Relaxed surfaces of SrCa3O4 (Cmmm)

Miller indices refer to the conventional cell with roughly a = 9.8 Å, b = 6.9 Å, c = 3.5 Å. A slab's termination, or an adsorbate's site, needn't be the most stable one. Unless it was free, the lattice is the bulk crystal's, which may come from another functional.

A (021) slab (9 Ca, 12 O and 3 Sr atoms), relaxed in r2SCAN:
24
Lattice="6.9184 0 0 0.0001 6.9184 0 0 0 20.3927" pbc="T T F"
Sr 3.47 3.47 7.631
O 1.694 1.694 7.733
Ca 6.91 3.482 7.844
O 5.235 5.235 7.811
Ca 3.482 6.91 7.844
Ca 6.918 6.917 7.821
O 5.231 1.697 7.857
O 1.697 5.231 7.857
Sr 1.737 1.737 10.196
Ca 5.197 1.737 10.196
O 3.506 3.506 10.189
O 6.887 3.507 10.196
Ca 1.737 5.197 10.196
Ca 5.197 5.197 10.196
O 3.507 6.887 10.196
O 6.887 6.887 10.204
O 5.162 1.778 12.536
Ca 6.911 3.483 12.549
O 1.778 5.162 12.536
Ca 3.483 6.911 12.549
Ca 3.476 3.476 12.572
O 5.158 5.158 12.582
O 1.78 1.78 12.66
Sr 0.005 0.005 12.762

A (021) slab with F added as an adsorbate (9 Ca, 1 F, 12 O and 3 Sr atoms, net moment 1 μB), relaxed in r2SCAN with the first 16 atoms held:
25
Lattice="6.9184 0 0 0.0001 6.9184 0 0 0 20.3927" pbc="T T F"
Sr 3.47 3.47 6.381
O 1.694 1.694 6.483
O 5.231 1.697 6.607
Ca 6.91 3.482 6.594
O 1.697 5.231 6.607
O 5.235 5.235 6.561
Ca 3.482 6.91 6.594
Ca 6.918 6.917 6.571
Sr 1.737 1.737 8.946
Ca 5.197 1.737 8.946
O 3.506 3.506 8.939
O 6.887 3.507 8.946
Ca 1.737 5.197 8.946
Ca 5.197 5.197 8.946
O 3.507 6.887 8.946
O 6.887 6.887 8.954
O 5.198 1.929 11.203
O 5.192 5.01 11.229
Ca 0.058 3.487 11.314
O 1.766 5.164 11.314
O 1.769 1.782 11.424
Ca 3.442 3.478 11.362
Ca 3.446 6.917 11.491
Sr 6.838 0.013 11.7
F 4.893 0.007 13.132

A (021) slab with F added as an adsorbate (9 Ca, 1 F, 12 O and 3 Sr atoms, net moment 1 μB), relaxed in r2SCAN with the first 16 atoms held:
25
Lattice="6.9184 0 0 0.0001 6.9184 0 0 0 20.3927" pbc="T T F"
Sr 3.47 3.47 6.381
O 1.694 1.694 6.483
O 5.231 1.697 6.607
Ca 6.91 3.482 6.594
O 1.697 5.231 6.607
O 5.235 5.235 6.561
Ca 3.482 6.91 6.594
Ca 6.918 6.917 6.571
Sr 1.737 1.737 8.946
Ca 5.197 1.737 8.946
O 3.506 3.506 8.939
O 6.887 3.507 8.946
Ca 1.737 5.197 8.946
Ca 5.197 5.197 8.946
O 3.507 6.887 8.946
O 6.887 6.887 8.954
O 5.189 1.864 11.229
O 5.201 5.005 11.234
Ca 0.073 3.406 11.319
O 1.773 5.136 11.3
Ca 3.447 0.029 11.44
O 1.777 1.764 11.435
Ca 3.436 3.421 11.359
Sr 6.877 0.01 11.651
F 4.917 6.378 13.025

A (021) slab with F added as an adsorbate (9 Ca, 1 F, 12 O and 3 Sr atoms, net moment 1 μB), relaxed in r2SCAN with the first 16 atoms held:
25
Lattice="6.9184 0 0 0.0001 6.9184 0 0 0 20.3927" pbc="T T F"
Sr 3.47 3.47 6.381
O 1.694 1.694 6.483
O 5.231 1.697 6.607
Ca 6.91 3.482 6.594
O 1.697 5.231 6.607
O 5.235 5.235 6.561
Ca 3.482 6.91 6.594
Ca 6.918 6.917 6.571
Sr 1.737 1.737 8.946
Ca 5.197 1.737 8.946
O 3.506 3.506 8.939
O 6.887 3.507 8.946
Ca 1.737 5.197 8.946
Ca 5.197 5.197 8.946
O 3.507 6.887 8.946
O 6.887 6.887 8.954
O 5.121 1.694 11.237
O 5.078 5.3 11.196
Ca 3.398 0.082 11.308
O 1.768 5.172 11.309
O 1.764 1.79 11.441
Ca 0.026 3.445 11.417
Ca 3.515 3.462 11.461
Sr 0.016 0.028 11.584
F 5.38 4.065 12.951
